Relaxed structures from a DFT study of these cases:
- a single Ru adatom on hydroxylated α-Al2O3(0001), with 15.3 bridging OH per nm²
- a 2-atom Ru cluster on hydroxylated α-Al2O3(0001), with 15.3 bridging OH per nm²
- a 3-atom Ru cluster on hydroxylated α-Al2O3(0001), with 15.3 bridging OH per nm²
- a 4-atom Ru cluster on hydroxylated α-Al2O3(0001), with 15.3 bridging OH per nm²
- a 5-atom Ru cluster on hydroxylated α-Al2O3(0001), with 15.3 bridging OH per nm²
- a 6-atom Ru cluster on hydroxylated α-Al2O3(0001), with 15.3 bridging OH per nm²

They can include metastable forms and reference structures, such as a clean host or a free molecule. Learned potentials proposed many of the starting structures, and made any amorphous part.

A slab (Al49H21O84Ru, net moment 4 μB), relaxed in r2SCAN+rVV10 with the first 35 atoms held:
155
Lattice="12.5758 0 0 -6.2879 10.891 0 0 0 26" pbc="T T F"
Al 0.001 0 2
Al 8.085 1.556 2
Al 3.594 3.112 2
Al -0.897 4.668 2
Al 7.187 6.224 2
Al 2.696 7.78 2
Al -1.796 9.336 2
O 11.002 0.59 2.137
O 1.299 1.069 2.137
O 3.871 1.453 2.137
O 6.511 2.146 2.137
O 9.383 2.625 2.137
O -0.621 3.009 2.137
O 2.019 3.702 2.137
O 4.892 4.181 2.137
O 7.464 4.565 2.137
O -2.472 5.258 2.137
O 0.401 5.737 2.137
O 2.972 6.121 2.137
O 5.612 6.814 2.137
O -4.091 7.293 2.137
O -1.519 7.677 2.137
O 1.121 8.369 2.137
O 3.994 8.848 2.137
O 6.565 9.233 2.137
O -3.37 9.925 2.137
O -0.498 10.404 2.137
O 2.074 10.788 2.137
Al 5.39 1.038 3.002
Al 0.899 2.594 3.002
Al 8.984 4.149 3.002
Al 4.492 5.705 3.002
Al 0.001 7.261 3.002
Al -4.49 8.817 3.002
Al 3.594 10.373 3.002
Al 2.695 0.518 3.278
Al 10.78 2.075 3.278
Al 6.29 3.631 3.277
Al 1.796 5.188 3.277
Al -2.694 6.743 3.279
Al 5.391 8.299 3.279
Al 0.899 9.854 3.278
O 4.276 0.065 4.279
O 6.79 0.56 4.275
O 9.597 0.932 4.277
O -0.215 1.621 4.28
O 2.297 2.117 4.276
O 5.106 2.49 4.276
O 7.869 3.177 4.281
O 10.382 3.671 4.277
O 0.614 4.045 4.279
O 3.379 4.732 4.278
O 5.892 5.229 4.278
O 8.698 5.599 4.279
O -1.115 6.288 4.278
O 1.401 6.783 4.277
O 4.207 7.155 4.279
O 6.969 7.843 4.282
O -3.093 8.34 4.277
O -0.285 8.712 4.277
O 2.48 9.399 4.278
O 4.993 9.895 4.278
O -4.776 10.268 4.277
Al 3.595 3.109 5.143
Al 8.087 1.554 5.153
Al -0.9 4.666 5.153
Al 7.191 6.222 5.158
Al 2.695 7.78 5.152
Al -1.797 9.335 5.155
Al -6.286 10.89 5.155
Al 5.391 1.034 5.608
Al 0.895 2.592 5.61
Al 8.981 4.148 5.612
Al 4.493 5.707 5.597
Al -0.006 7.267 5.607
Al -4.493 8.818 5.612
Al 3.593 10.373 5.612
O 8.362 0.119 6.463
O 11.187 0.476 6.47
O 1.114 0.967 6.469
O 3.87 1.677 6.459
O 6.696 2.03 6.465
O 9.199 2.519 6.465
O -0.619 3.234 6.468
O 2.205 3.594 6.467
O 4.714 4.078 6.464
O 7.46 4.788 6.473
O -2.29 5.143 6.469
O 0.206 5.635 6.46
O 2.972 6.338 6.463
O 5.79 6.693 6.482
O 8.298 7.186 6.466
O -1.521 7.901 6.463
O 1.306 8.255 6.465
O 3.809 8.741 6.467
O 6.566 9.457 6.465
O -3.188 9.815 6.469
O -0.684 10.299 6.465
Al 2.695 0.517 7.398
Al 10.783 2.072 7.394
Al 6.298 3.62 7.388
Al 1.771 5.191 7.372
Al -2.692 6.742 7.395
Al 5.396 8.3 7.393
Al 0.9 9.852 7.393
Al 12.554 0.02 7.728
Al 8.067 1.569 7.723
Al 3.584 3.113 7.702
Al -0.921 4.685 7.727
Al 7.168 6.248 7.733
Al 2.671 7.801 7.722
Al -1.818 9.357 7.726
H 3.922 5.348 8.328
O 6.935 0.444 8.603
O 9.607 1.097 8.568
O -0.422 1.543 8.628
O 2.456 2.021 8.614
O 5.121 2.664 8.564
O 7.673 3.098 8.619
O -2.044 3.555 8.611
H 8.437 3.699 8.642
O 0.634 4.222 8.574
O 3.236 4.698 8.57
O 8.709 5.77 8.572
O -1.319 6.209 8.625
O 1.552 6.662 8.6
O 4.215 7.315 8.574
O 6.766 7.771 8.621
O -2.946 8.225 8.605
O -0.276 8.878 8.566
O 2.271 9.319 8.625
O 5.139 9.775 8.609
O -4.767 10.445 8.573
O -2.219 10.881 8.624
H 4.823 0.603 8.656
H 0.332 2.156 8.661
O 6.067 5.106 8.669
H -0.568 6.825 8.652
H 7.52 8.383 8.654
H 3.022 9.936 8.658
H 6.559 4.755 9.424
H -2.578 7.955 9.449
H 5.515 9.495 9.448
H 7.299 0.177 9.451
H 9.771 1.338 9.479
H 2.835 1.759 9.458
H 5.265 2.892 9.489
H -1.669 3.278 9.45
H 0.777 4.502 9.48
H 8.87 6.011 9.485
H 1.909 6.428 9.467
H 4.35 7.587 9.489
H -0.104 9.114 9.478
H -4.604 10.694 9.483
Ru 4.256 5.173 10.647

A slab (Al49H21O84Ru, net moment 4 μB), relaxed in r2SCAN+rVV10 with the first 35 atoms held:
155
Lattice="12.5758 0 0 -6.2879 10.891 0 0 0 26" pbc="T T F"
Al 0.001 0 2
Al 8.085 1.556 2
Al 3.594 3.112 2
Al -0.897 4.668 2
Al 7.187 6.224 2
Al 2.696 7.78 2
Al -1.796 9.336 2
O 11.002 0.59 2.137
O 1.299 1.069 2.137
O 3.871 1.453 2.137
O 6.511 2.146 2.137
O 9.383 2.625 2.137
O -0.621 3.009 2.137
O 2.019 3.702 2.137
O 4.892 4.181 2.137
O 7.464 4.565 2.137
O -2.472 5.258 2.137
O 0.401 5.737 2.137
O 2.972 6.121 2.137
O 5.612 6.814 2.137
O -4.091 7.293 2.137
O -1.519 7.677 2.137
O 1.121 8.369 2.137
O 3.994 8.848 2.137
O 6.565 9.233 2.137
O -3.37 9.925 2.137
O -0.498 10.404 2.137
O 2.074 10.788 2.137
Al 5.39 1.038 3.002
Al 0.899 2.594 3.002
Al 8.984 4.149 3.002
Al 4.492 5.705 3.002
Al 0.001 7.261 3.002
Al -4.49 8.817 3.002
Al 3.594 10.373 3.002
Al 2.694 0.519 3.277
Al 10.78 2.075 3.278
Al 6.29 3.632 3.279
Al 1.797 5.187 3.278
Al -2.694 6.742 3.278
Al 5.39 8.298 3.279
Al 0.9 9.854 3.278
O 4.277 0.065 4.278
O 6.79 0.563 4.279
O 9.596 0.931 4.279
O -0.216 1.62 4.278
O 2.3 2.115 4.276
O 5.106 2.488 4.28
O 7.866 3.174 4.283
O 10.381 3.672 4.276
O 0.613 4.044 4.276
O 3.379 4.732 4.279
O 5.891 5.227 4.277
O 8.698 5.6 4.277
O -1.114 6.288 4.279
O 1.4 6.784 4.275
O 4.207 7.156 4.277
O 6.971 7.844 4.28
O -3.092 8.339 4.274
O -0.285 8.713 4.277
O 2.478 9.4 4.28
O 4.993 9.895 4.277
O -4.776 10.268 4.277
Al -1.798 9.333 5.145
Al 8.09 1.555 5.157
Al 3.593 3.113 5.152
Al -0.898 4.666 5.155
Al 7.188 6.222 5.155
Al 2.697 7.777 5.153
Al -6.288 10.89 5.154
Al 5.391 1.04 5.597
Al 0.893 2.597 5.607
Al 8.982 4.151 5.611
Al 4.49 5.707 5.612
Al -0.001 7.257 5.607
Al -4.496 8.816 5.61
Al 3.592 10.372 5.613
O 8.357 0.121 6.472
O 11.184 0.476 6.469
O 1.108 0.966 6.461
O 3.875 1.674 6.468
O 6.683 2.026 6.491
O 9.196 2.518 6.464
O -0.623 3.233 6.463
O 2.203 3.588 6.462
O 4.708 4.075 6.47
O 7.464 4.791 6.463
O -2.289 5.146 6.469
O 0.214 5.63 6.464
O 2.971 6.343 6.463
O 5.797 6.7 6.47
O 8.3 7.19 6.469
O -1.52 7.9 6.46
O 1.304 8.253 6.465
O 3.808 8.742 6.466
O 6.567 9.457 6.468
O -3.187 9.814 6.464
O -0.677 10.304 6.463
Al 2.675 0.52 7.38
Al 10.785 2.074 7.395
Al 6.297 3.638 7.394
Al 1.796 5.186 7.393
Al -2.694 6.739 7.398
Al 5.392 8.296 7.395
Al 0.904 9.84 7.382
Al 12.554 0.018 7.727
Al 8.071 1.583 7.73
Al 3.563 3.132 7.718
Al -0.919 4.689 7.726
Al 7.166 6.247 7.728
Al 2.676 7.793 7.724
Al -1.81 9.334 7.706
H 4.828 0.639 8.326
O 4.122 0.018 8.569
O 9.609 1.105 8.57
O -0.419 1.541 8.625
O 2.451 1.994 8.605
O 5.103 2.676 8.611
O 7.666 3.105 8.618
O -2.047 3.558 8.604
O 0.623 4.21 8.563
O 3.168 4.653 8.622
O 6.045 5.11 8.616
O 8.707 5.776 8.572
O -1.321 6.213 8.624
O 1.541 6.669 8.601
O 4.216 7.32 8.567
O 6.763 7.768 8.628
O -2.937 8.237 8.613
O -0.272 8.895 8.57
O 2.282 9.325 8.617
O 5.138 9.779 8.608
H 3.051 9.922 8.635
O -4.759 10.442 8.576
O 6.972 0.441 8.672
H 0.336 2.153 8.655
H 8.419 3.718 8.655
H 3.913 5.277 8.653
H -0.567 6.826 8.662
H 7.514 8.384 8.663
H 7.484 0.075 9.408
H 6.438 4.832 9.448
H 9.764 1.347 9.484
H 2.832 1.76 9.465
H 5.167 3.094 9.482
H -1.682 3.288 9.451
H 0.801 4.431 9.477
H 8.871 6.021 9.483
H 1.896 6.405 9.453
H 4.385 7.55 9.481
H -2.558 7.973 9.456
H -0.163 9.192 9.481
H 5.504 9.507 9.453
H -4.612 10.728 9.48
Ru 5.329 0.884 10.572

A slab (Al49H21O84Ru, net moment 4 μB), relaxed in r2SCAN+rVV10 with the first 35 atoms held:
155
Lattice="12.5758 0 0 -6.2879 10.891 0 0 0 26" pbc="T T F"
Al 0.001 0 2
Al 8.085 1.556 2
Al 3.594 3.112 2
Al -0.897 4.668 2
Al 7.187 6.224 2
Al 2.696 7.78 2
Al -1.796 9.336 2
O 11.002 0.59 2.137
O 1.299 1.069 2.137
O 3.871 1.453 2.137
O 6.511 2.146 2.137
O 9.383 2.625 2.137
O -0.621 3.009 2.137
O 2.019 3.702 2.137
O 4.892 4.181 2.137
O 7.464 4.565 2.137
O -2.472 5.258 2.137
O 0.401 5.737 2.137
O 2.972 6.121 2.137
O 5.612 6.814 2.137
O -4.091 7.293 2.137
O -1.519 7.677 2.137
O 1.121 8.369 2.137
O 3.994 8.848 2.137
O 6.565 9.233 2.137
O -3.37 9.925 2.137
O -0.498 10.404 2.137
O 2.074 10.788 2.137
Al 5.39 1.038 3.002
Al 0.899 2.594 3.002
Al 8.984 4.149 3.002
Al 4.492 5.705 3.002
Al 0.001 7.261 3.002
Al -4.49 8.817 3.002
Al 3.594 10.373 3.002
Al 2.696 0.519 3.281
Al 10.779 2.075 3.28
Al 6.288 3.63 3.281
Al 1.798 5.188 3.281
Al -2.693 6.744 3.281
Al 5.39 8.299 3.282
Al 0.899 9.854 3.281
O 4.274 0.063 4.281
O 6.787 0.558 4.277
O 9.597 0.937 4.282
O -0.216 1.622 4.28
O 2.295 2.115 4.276
O 5.104 2.487 4.278
O 7.868 3.178 4.282
O 10.381 3.672 4.279
O 0.613 4.044 4.276
O 3.378 4.735 4.277
O 5.892 5.225 4.279
O 8.698 5.6 4.283
O -1.114 6.289 4.28
O 1.402 6.786 4.278
O 4.211 7.157 4.278
O 6.973 7.843 4.284
O -3.093 8.336 4.281
O -0.283 8.712 4.278
O 2.481 9.403 4.281
O 4.993 9.896 4.278
O -4.775 10.266 4.279
Al 3.592 3.111 5.15
Al -0.896 4.668 5.145
Al -6.285 10.89 5.148
Al 8.079 1.553 5.154
Al 7.184 6.221 5.152
Al 2.701 7.782 5.155
Al -1.794 9.333 5.153
Al 5.381 1.035 5.615
Al 0.899 2.594 5.607
Al 8.978 4.154 5.608
Al 4.489 5.707 5.61
Al 0.008 7.267 5.61
Al -4.493 8.812 5.616
Al 3.59 10.375 5.616
O 8.362 0.129 6.465
O 11.187 0.485 6.467
O 1.109 0.96 6.464
O 3.858 1.673 6.461
O 6.692 2.031 6.465
O 9.191 2.537 6.477
O -0.623 3.234 6.463
O 2.203 3.595 6.456
O 4.698 4.072 6.456
O 7.461 4.78 6.477
O -2.286 5.144 6.473
O 0.228 5.632 6.456
O 2.978 6.352 6.462
O 5.802 6.7 6.465
O 8.307 7.175 6.479
O -1.515 7.902 6.459
O 1.31 8.264 6.467
O 3.813 8.746 6.468
O 6.562 9.451 6.467
O -3.189 9.806 6.472
O -0.686 10.299 6.468
Al 2.694 0.51 7.398
Al 10.77 2.084 7.373
Al 6.255 3.613 7.382
Al 1.822 5.198 7.395
Al -2.672 6.742 7.374
Al 5.395 8.291 7.402
Al 0.901 9.859 7.397
Al 12.552 0.008 7.715
Al 8.066 1.582 7.733
Al 3.551 3.128 7.721
Al -0.857 4.7 7.71
Al 7.168 6.229 7.718
Al 2.678 7.81 7.73
Al -1.82 9.355 7.728
H 0.418 2.139 8.545
O 0.661 4.217 8.549
O 6.941 0.449 8.61
O 9.618 1.146 8.566
O -0.386 1.582 8.598
O 2.406 2.004 8.581
O 5.08 2.639 8.556
O 7.584 3.077 8.646
O 3.183 4.658 8.617
O 6.016 5.113 8.586
H 3.945 5.26 8.641
O 8.715 5.699 8.613
O -1.313 6.209 8.604
O 1.547 6.678 8.596
O 4.218 7.332 8.572
O 6.777 7.745 8.631
O -2.944 8.198 8.608
O -0.279 8.882 8.572
O 2.273 9.33 8.626
O 5.137 9.789 8.604
O -4.779 10.435 8.573
O -2.234 10.87 8.628
H 4.797 0.605 8.663
O -1.946 3.577 8.667
H 8.177 3.829 8.741
H -0.567 6.831 8.659
H 7.517 8.375 8.663
H 3.024 9.947 8.661
H 9.831 4.098 8.817
H -2.547 7.938 9.443
H 7.31 0.188 9.457
H 9.798 1.348 9.502
H 2.673 1.791 9.478
H 5.278 2.834 9.471
H 0.777 4.356 9.493
H 6.282 4.876 9.476
H 8.827 6.084 9.486
H 1.871 6.399 9.455
H 4.38 7.568 9.485
H -0.108 9.122 9.482
H 5.458 9.565 9.481
H -4.623 10.674 9.488
Ru -1.073 2.599 10.632

A slab (Al49H21O84Ru, net moment 4 μB), relaxed in r2SCAN+rVV10 with the first 35 atoms held:
155
Lattice="12.5758 0 0 -6.2879 10.891 0 0 0 26" pbc="T T F"
Al 0.001 0 2
Al 8.085 1.556 2
Al 3.594 3.112 2
Al -0.897 4.668 2
Al 7.187 6.224 2
Al 2.696 7.78 2
Al -1.796 9.336 2
O 11.002 0.59 2.137
O 1.299 1.069 2.137
O 3.871 1.453 2.137
O 6.511 2.146 2.137
O 9.383 2.625 2.137
O -0.621 3.009 2.137
O 2.019 3.702 2.137
O 4.892 4.181 2.137
O 7.464 4.565 2.137
O -2.472 5.258 2.137
O 0.401 5.737 2.137
O 2.972 6.121 2.137
O 5.612 6.814 2.137
O -4.091 7.293 2.137
O -1.519 7.677 2.137
O 1.121 8.369 2.137
O 3.994 8.848 2.137
O 6.565 9.233 2.137
O -3.37 9.925 2.137
O -0.498 10.404 2.137
O 2.074 10.788 2.137
Al 5.39 1.038 3.002
Al 0.899 2.594 3.002
Al 8.984 4.149 3.002
Al 4.492 5.705 3.002
Al 0.001 7.261 3.002
Al -4.49 8.817 3.002
Al 3.594 10.373 3.002
Al 2.695 0.518 3.281
Al 10.779 2.074 3.282
Al 6.291 3.631 3.281
Al 1.797 5.189 3.28
Al -2.695 6.743 3.281
Al 5.39 8.299 3.282
Al 0.899 9.854 3.281
O 4.275 0.066 4.281
O 6.789 0.56 4.278
O 9.598 0.932 4.279
O -0.214 1.622 4.283
O 2.297 2.118 4.28
O 5.106 2.488 4.277
O 7.869 3.176 4.28
O 10.383 3.67 4.276
O 0.616 4.044 4.281
O 3.374 4.732 4.281
O 5.889 5.226 4.278
O 8.698 5.6 4.277
O -1.114 6.289 4.277
O 1.4 6.783 4.278
O 4.207 7.155 4.28
O 6.97 7.845 4.281
O -3.093 8.339 4.277
O -0.284 8.712 4.278
O 2.48 9.4 4.281
O 4.993 9.894 4.279
O -4.775 10.27 4.28
Al 3.596 3.112 5.138
Al -0.899 4.668 5.145
Al 8.088 1.553 5.154
Al 7.188 6.222 5.154
Al 2.696 7.78 5.155
Al -1.796 9.333 5.151
Al -6.288 10.889 5.154
Al 5.393 1.034 5.61
Al 0.893 2.595 5.614
Al 8.978 4.148 5.612
Al 4.492 5.709 5.612
Al -0.003 7.266 5.61
Al -4.495 8.814 5.612
Al 3.592 10.372 5.615
O 8.36 0.12 6.463
O 11.189 0.479 6.469
O 1.116 0.971 6.472
O 3.863 1.674 6.46
O 6.694 2.034 6.466
O 9.198 2.519 6.466
O -0.621 3.233 6.469
O 2.197 3.588 6.491
O 4.706 4.073 6.46
O 7.461 4.789 6.463
O -2.289 5.145 6.46
O 0.211 5.631 6.458
O 2.971 6.339 6.467
O 5.797 6.702 6.468
O 8.299 7.186 6.464
O -1.523 7.9 6.462
O 1.307 8.255 6.468
O 3.809 8.74 6.469
O 6.568 9.46 6.468
O -3.189 9.811 6.466
O -0.685 10.297 6.465
Al 2.692 0.508 7.375
Al 10.777 2.071 7.397
Al 6.301 3.631 7.396
Al 1.786 5.201 7.378
Al -2.695 6.74 7.39
Al 5.395 8.297 7.397
Al 0.901 9.851 7.392
Al 12.554 0.021 7.729
Al 8.062 1.574 7.726
Al 3.6 3.116 7.689
Al -0.929 4.681 7.707
Al 7.166 6.244 7.727
Al 2.679 7.802 7.732
Al -1.818 9.353 7.724
O 6.928 0.444 8.6
H 4.842 0.591 8.634
O 9.6 1.096 8.568
O -0.436 1.535 8.632
O 5.124 2.659 8.56
O 7.667 3.098 8.623
O -2.045 3.556 8.607
O 0.614 4.249 8.613
O 3.191 4.646 8.619
O 6.029 5.115 8.6
O 8.708 5.766 8.563
O -1.319 6.206 8.615
O 1.549 6.666 8.597
H -0.575 6.832 8.637
O 4.219 7.316 8.569
O 6.767 7.765 8.627
O -2.949 8.226 8.602
O -0.279 8.877 8.565
O 2.269 9.321 8.628
O 5.141 9.777 8.606
O -4.763 10.463 8.575
O -2.216 10.887 8.613
O 2.493 2.024 8.679
H 0.301 2.158 8.714
H 8.421 3.71 8.654
H 3.944 5.268 8.675
H 7.523 8.375 8.66
H 3.017 9.942 8.659
H 2.987 1.607 9.401
H 7.282 0.18 9.452
H 9.775 1.336 9.478
H 5.238 2.89 9.483
H -1.67 3.3 9.454
H 0.582 4.702 9.474
H 6.364 4.847 9.458
H 8.882 5.985 9.477
H 1.842 6.402 9.478
H 4.381 7.537 9.486
H -2.59 7.957 9.452
H -0.102 9.098 9.479
H 5.502 9.509 9.454
H -4.619 10.733 9.483
Ru 2.348 3.738 10.597

A slab (Al49H21O84Ru, net moment 4 μB), relaxed in r2SCAN+rVV10 with the first 35 atoms held:
155
Lattice="12.5758 0 0 -6.2879 10.891 0 0 0 26" pbc="T T F"
Al 0.001 0 2
Al 8.085 1.556 2
Al 3.594 3.112 2
Al -0.897 4.668 2
Al 7.187 6.224 2
Al 2.696 7.78 2
Al -1.796 9.336 2
O 11.002 0.59 2.137
O 1.299 1.069 2.137
O 3.871 1.453 2.137
O 6.511 2.146 2.137
O 9.383 2.625 2.137
O -0.621 3.009 2.137
O 2.019 3.702 2.137
O 4.892 4.181 2.137
O 7.464 4.565 2.137
O -2.472 5.258 2.137
O 0.401 5.737 2.137
O 2.972 6.121 2.137
O 5.612 6.814 2.137
O -4.091 7.293 2.137
O -1.519 7.677 2.137
O 1.121 8.369 2.137
O 3.994 8.848 2.137
O 6.565 9.233 2.137
O -3.37 9.925 2.137
O -0.498 10.404 2.137
O 2.074 10.788 2.137
Al 5.39 1.038 3.002
Al 0.899 2.594 3.002
Al 8.984 4.149 3.002
Al 4.492 5.705 3.002
Al 0.001 7.261 3.002
Al -4.49 8.817 3.002
Al 3.594 10.373 3.002
Al 2.695 0.518 3.28
Al 10.78 2.075 3.281
Al 6.291 3.632 3.281
Al 1.795 5.189 3.281
Al -2.693 6.742 3.281
Al 5.39 8.298 3.282
Al 0.9 9.854 3.281
O 4.275 0.067 4.284
O 6.789 0.56 4.278
O 9.599 0.932 4.278
O -0.213 1.62 4.28
O 2.299 2.115 4.279
O 5.105 2.488 4.281
O 7.868 3.177 4.279
O 10.382 3.671 4.276
O 0.617 4.043 4.283
O 3.376 4.734 4.281
O 5.89 5.227 4.279
O 8.699 5.601 4.277
O -1.115 6.29 4.277
O 1.4 6.783 4.277
O 4.207 7.155 4.282
O 6.97 7.845 4.282
O -3.093 8.34 4.277
O -0.283 8.714 4.277
O 2.481 9.4 4.281
O 4.993 9.892 4.279
O -4.775 10.27 4.281
Al 3.593 3.114 5.138
Al -1.794 9.332 5.15
Al 6.286 10.89 5.15
Al 8.09 1.555 5.151
Al -0.902 4.668 5.16
Al 7.19 6.221 5.153
Al 2.694 7.777 5.156
Al 5.395 1.036 5.609
Al 0.893 2.602 5.613
Al 8.987 4.151 5.612
Al 4.49 5.712 5.615
Al -0.004 7.265 5.61
Al -4.496 8.812 5.61
Al 3.591 10.369 5.614
O 0.206 5.632 6.45
O 8.359 0.119 6.463
O 11.188 0.475 6.464
O 1.119 0.977 6.474
O 3.868 1.675 6.471
O 6.697 2.035 6.465
O 9.196 2.517 6.462
O -0.628 3.224 6.457
O 2.216 3.584 6.482
O 4.716 4.077 6.464
O 7.466 4.791 6.46
O -2.285 5.14 6.467
O 2.968 6.335 6.471
O 5.798 6.702 6.471
O 8.301 7.186 6.465
O -1.523 7.905 6.459
O 1.308 8.259 6.462
O 3.811 8.739 6.472
O 6.569 9.461 6.468
O -3.189 9.813 6.465
O -0.687 10.3 6.467
Al 2.693 0.506 7.358
Al 10.774 2.075 7.386
Al 6.314 3.636 7.388
Al 1.761 5.19 7.382
Al -2.686 6.733 7.387
Al 5.395 8.296 7.397
Al 0.901 9.848 7.389
Al 12.552 0.021 7.722
Al 8.063 1.571 7.723
Al 3.622 3.132 7.689
Al -0.896 4.679 7.749
Al 7.171 6.247 7.727
Al 2.678 7.796 7.733
Al -1.821 9.351 7.723
O 4.072 0.008 8.613
O 6.93 0.445 8.604
H 4.857 0.586 8.613
O 9.601 1.093 8.565
O -0.441 1.535 8.623
H 0.275 2.187 8.642
O 5.141 2.66 8.561
O 7.676 3.098 8.623
O -2.045 3.553 8.609
H 8.437 3.703 8.649
O 0.634 4.24 8.586
O 3.186 4.64 8.632
O 6.046 5.112 8.609
O 8.711 5.767 8.564
O -1.326 6.215 8.614
O 1.53 6.677 8.571
H -0.564 6.817 8.647
O 4.218 7.311 8.577
O 6.77 7.768 8.629
O -2.952 8.23 8.604
O -0.281 8.887 8.567
O 2.27 9.32 8.628
O 5.147 9.777 8.611
O -4.758 10.484 8.574
O 2.525 2.052 8.727
H 3.891 5.308 8.734
H 7.532 8.371 8.659
H 3.018 9.941 8.656
H 7.301 0.169 9.445
H 3.078 1.584 9.368
H 6.433 4.838 9.444
H -2.578 7.947 9.443
H 9.778 1.344 9.471
H 5.311 2.902 9.471
H -1.675 3.302 9.459
H 8.896 5.988 9.476
H 1.7 6.407 9.479
H 4.368 7.561 9.489
H -0.102 9.104 9.481
H 5.523 9.502 9.451
H -4.622 10.764 9.479
Ru 1.686 3.786 10.203
H 1.813 4.338 11.763

A slab (Al49H21O84Ru, net moment 4 μB), relaxed in PBEsol with the first 35 atoms held:
155
Lattice="12.5758 0 0 -6.2879 10.891 0 0 0 26" pbc="T T F"
Al 0.001 0 2
Al 8.085 1.556 2
Al 3.594 3.112 2
Al -0.897 4.668 2
Al 7.187 6.224 2
Al 2.696 7.78 2
Al -1.796 9.336 2
O 11.002 0.59 2.137
O 1.299 1.069 2.137
O 3.871 1.453 2.137
O 6.511 2.146 2.137
O 9.383 2.625 2.137
O -0.621 3.009 2.137
O 2.019 3.702 2.137
O 4.892 4.181 2.137
O 7.464 4.565 2.137
O -2.472 5.258 2.137
O 0.401 5.737 2.137
O 2.972 6.121 2.137
O 5.612 6.814 2.137
O -4.091 7.293 2.137
O -1.519 7.677 2.137
O 1.121 8.369 2.137
O 3.994 8.848 2.137
O 6.565 9.233 2.137
O -3.37 9.925 2.137
O -0.498 10.404 2.137
O 2.074 10.788 2.137
Al 5.39 1.038 3.002
Al 0.899 2.594 3.002
Al 8.984 4.149 3.002
Al 4.492 5.705 3.002
Al 0.001 7.261 3.002
Al -4.49 8.817 3.002
Al 3.594 10.373 3.002
Al 2.695 0.519 3.293
Al 10.779 2.075 3.292
Al 6.288 3.629 3.292
Al 1.798 5.188 3.292
Al -2.694 6.744 3.292
Al 5.39 8.299 3.293
Al 0.899 9.855 3.293
O 4.271 0.065 4.291
O 6.785 0.556 4.287
O 9.598 0.937 4.292
O -0.218 1.624 4.289
O 2.293 2.112 4.285
O 5.106 2.487 4.287
O 7.866 3.18 4.292
O 10.378 3.67 4.287
O 0.615 4.044 4.284
O 3.375 4.737 4.286
O 5.889 5.223 4.288
O 8.7 5.6 4.292
O -1.116 6.292 4.289
O 1.4 6.784 4.287
O 4.213 7.157 4.287
O 6.971 7.845 4.294
O -3.095 8.333 4.291
O -0.28 8.713 4.287
O 2.479 9.405 4.291
O 4.991 9.894 4.287
O -4.772 10.265 4.288
Al 8.078 1.553 5.17
Al 3.59 3.111 5.162
Al -0.897 4.668 5.157
Al 7.183 6.219 5.164
Al 2.701 7.782 5.169
Al -1.794 9.334 5.166
Al -6.286 10.889 5.16
Al 5.379 1.036 5.627
Al 0.896 2.594 5.62
Al 8.976 4.154 5.619
Al 4.487 5.707 5.622
Al 0.008 7.268 5.622
Al -4.495 8.811 5.627
Al 3.588 10.375 5.628
O 8.361 0.131 6.484
O 11.188 0.484 6.485
O 1.106 0.958 6.482
O 3.854 1.674 6.478
O 6.691 2.03 6.484
O 9.188 2.539 6.494
O -0.629 3.235 6.478
O 2.2 3.598 6.473
O 4.695 4.07 6.473
O 7.458 4.78 6.494
O -2.287 5.145 6.49
O 0.229 5.631 6.473
O 2.977 6.354 6.48
O 5.801 6.7 6.483
O 8.306 7.173 6.498
O -1.515 7.905 6.476
O 1.309 8.266 6.487
O 3.813 8.746 6.486
O 6.56 9.45 6.484
O -3.191 9.805 6.491
O -0.688 10.3 6.488
Al 2.691 0.509 7.419
Al 10.765 2.084 7.392
Al 6.25 3.61 7.401
Al 1.821 5.199 7.422
Al -2.669 6.742 7.39
Al 5.393 8.289 7.424
Al 0.9 9.863 7.42
Al 12.548 0.006 7.739
Al 3.545 3.129 7.746
Al -0.856 4.703 7.735
Al 7.164 6.227 7.743
Al 8.068 1.587 7.768
Al 2.674 7.813 7.758
Al -1.823 9.357 7.756
O 6.939 0.447 8.65
O 9.626 1.142 8.598
O -0.376 1.593 8.628
O 2.383 2.005 8.605
H 0.451 2.148 8.563
O 5.076 2.618 8.582
O 0.662 4.201 8.572
O 3.188 4.666 8.649
O 5.999 5.112 8.615
O 8.716 5.672 8.644
O -1.309 6.221 8.632
O 1.536 6.678 8.629
O 4.219 7.318 8.601
O -2.95 8.189 8.643
O -0.28 8.871 8.602
O 5.128 9.784 8.637
O -4.781 10.418 8.602
H 4.802 0.631 8.682
O 7.578 3.092 8.676
O -1.953 3.584 8.706
H 8.174 3.864 8.745
H 3.967 5.272 8.659
H -0.548 6.85 8.674
O 6.781 7.749 8.663
H 7.533 8.389 8.682
O 2.277 9.342 8.658
H 3.04 9.968 8.681
O -2.236 10.88 8.658
H 9.815 4.128 8.848
H -2.495 7.891 9.449
H 7.369 0.151 9.47
H 9.852 1.406 9.533
H 2.671 1.779 9.503
H 5.282 2.846 9.499
H 0.74 4.31 9.539
H 6.31 4.843 9.493
H 8.827 6.092 9.513
H 1.901 6.36 9.471
H 4.378 7.594 9.515
H -0.109 9.154 9.511
H 5.502 9.534 9.497
H -4.628 10.693 9.518
Ru -1.058 2.603 10.592
